Relaxed structures from a DFT study of these cases:
- Pt in place of one Ni atom 1.4 Å below the Al-terminated NiAl(100) surface
- Pt in place of one Ni atom 4.3 Å below the Al-terminated NiAl(100) surface

They can include metastable forms, forms that only their symmetry keeps from distorting, and reference structures, such as a clean host or a free molecule. Many lattices were held, and may come from another functional. Learned potentials proposed many of the starting structures, and made any amorphous part.

A slab (40 Al, 31 Ni and 1 Pt atoms), relaxed in rev-vdW-DF2 with the first 24 atoms held:
72
Lattice="8.1419 0 0 0 8.1419 0 0 0 25" pbc="T T F"
Al 2.035 0 5.5
Al 6.106 0 5.5
Al 0 2.035 5.5
Al 4.071 2.035 5.5
Al 2.035 4.071 5.5
Al 6.106 4.071 5.5
Al 0 6.106 5.5
Al 4.071 6.106 5.5
Ni 0 0 6.939
Ni 4.071 0 6.939
Ni 2.035 2.035 6.939
Ni 6.106 2.035 6.939
Ni 0 4.071 6.939
Ni 4.071 4.071 6.939
Ni 2.035 6.106 6.939
Ni 6.106 6.106 6.939
Al 2.035 0 8.379
Al 6.106 0 8.379
Al 0 2.035 8.379
Al 4.071 2.035 8.379
Al 2.035 4.071 8.379
Al 6.106 4.071 8.379
Al 0 6.106 8.379
Al 4.071 6.106 8.379
Ni 0 0 9.842
Ni 4.071 0 9.841
Ni 2.039 2.032 9.835
Ni 6.102 2.032 9.835
Ni 0 4.071 9.816
Ni 4.071 4.071 9.842
Ni 2.039 6.11 9.835
Ni 6.102 6.11 9.835
Al 0 2.031 11.246
Al 2.04 4.071 11.247
Al 6.102 4.071 11.247
Al 0 6.111 11.247
Al 2.035 0 11.263
Al 6.107 0 11.263
Al 4.071 2.036 11.263
Al 4.071 6.106 11.263
Ni 0 4.071 12.608
Ni 0 0 12.681
Ni 4.071 0 12.682
Ni 2.024 2.047 12.687
Ni 6.118 2.047 12.687
Ni 4.071 4.071 12.682
Ni 2.024 6.095 12.687
Ni 6.117 6.095 12.687
Al 2.05 0 14.128
Al 6.091 0 14.129
Al 4.071 2.021 14.129
Al 0 2.077 14.132
Al 1.994 4.071 14.132
Al 6.147 4.071 14.132
Al -0.001 6.067 14.132
Al 4.071 6.121 14.129
Ni 0 0.001 15.448
Ni 4.07 4.071 15.447
Ni 4.071 0 15.631
Ni 2.029 2.042 15.635
Ni 6.112 2.043 15.636
Ni 2.028 6.101 15.635
Ni 6.112 6.101 15.635
Pt 8.14 4.073 16.081
Al 2.052 0.001 17.002
Al 6.09 0.001 17.002
Al 4.07 2.019 17.002
Al 4.07 6.123 17.002
Al 0 1.802 17.098
Al 2.269 4.072 17.098
Al 5.869 4.072 17.1
Al -0.001 6.343 17.1

A slab (40 Al, 31 Ni and 1 Pt atoms), relaxed in rev-vdW-DF2 with the first 24 atoms held:
72
Lattice="8.1419 0 0 0 8.1419 0 0 0 25" pbc="T T F"
Al 2.035 0 5.5
Al 6.106 0 5.5
Al 0 2.035 5.5
Al 4.071 2.035 5.5
Al 2.035 4.071 5.5
Al 6.106 4.071 5.5
Al 0 6.106 5.5
Al 4.071 6.106 5.5
Ni 0 0 6.939
Ni 4.071 0 6.939
Ni 2.035 2.035 6.939
Ni 6.106 2.035 6.939
Ni 0 4.071 6.939
Ni 4.071 4.071 6.939
Ni 2.035 6.106 6.939
Ni 6.106 6.106 6.939
Al 2.035 0 8.379
Al 6.106 0 8.379
Al 0 2.035 8.379
Al 4.071 2.035 8.379
Al 2.035 4.071 8.379
Al 6.106 4.071 8.379
Al 0 6.106 8.379
Al 4.071 6.106 8.379
Ni 0 0 9.841
Ni 4.071 0 9.815
Ni 2.041 2.041 9.84
Ni 6.101 2.041 9.84
Ni 0 4.071 9.815
Ni 4.071 4.071 9.848
Ni 2.041 6.101 9.84
Ni 6.101 6.101 9.84
Al 2.089 0 11.233
Al 6.053 0 11.233
Al 0 2.088 11.233
Al 0 6.053 11.233
Al 4.071 2.039 11.276
Al 2.04 4.071 11.276
Al 6.103 4.071 11.276
Al 4.071 6.103 11.276
Pt 0 0 12.723
Ni 4.071 0 12.701
Ni 2.035 2.035 12.708
Ni 6.108 2.035 12.708
Ni 0 4.071 12.701
Ni 4.071 4.071 12.711
Ni 2.034 6.107 12.708
Ni 6.107 6.107 12.708
Al 2.107 0 14.216
Al 6.035 0 14.216
Al 4.072 2.032 14.167
Al 0 2.107 14.216
Al 2.031 4.071 14.167
Al 6.111 4.071 14.167
Al -0.001 6.035 14.216
Al 4.071 6.111 14.167
Ni 0 -0.001 15.613
Ni 4.071 4.072 15.631
Ni 2.04 2.04 15.675
Ni 6.103 2.039 15.676
Ni 2.038 6.103 15.675
Ni 6.101 6.102 15.676
Ni 4.071 0.001 15.76
Ni 0 4.071 15.76
Al 4.071 2.055 17.042
Al 2.053 4.071 17.042
Al 6.088 4.071 17.042
Al 4.069 6.09 17.042
Al 2.003 0 17.053
Al 6.138 0 17.054
Al 0.001 2.003 17.053
Al 8.141 6.139 17.054
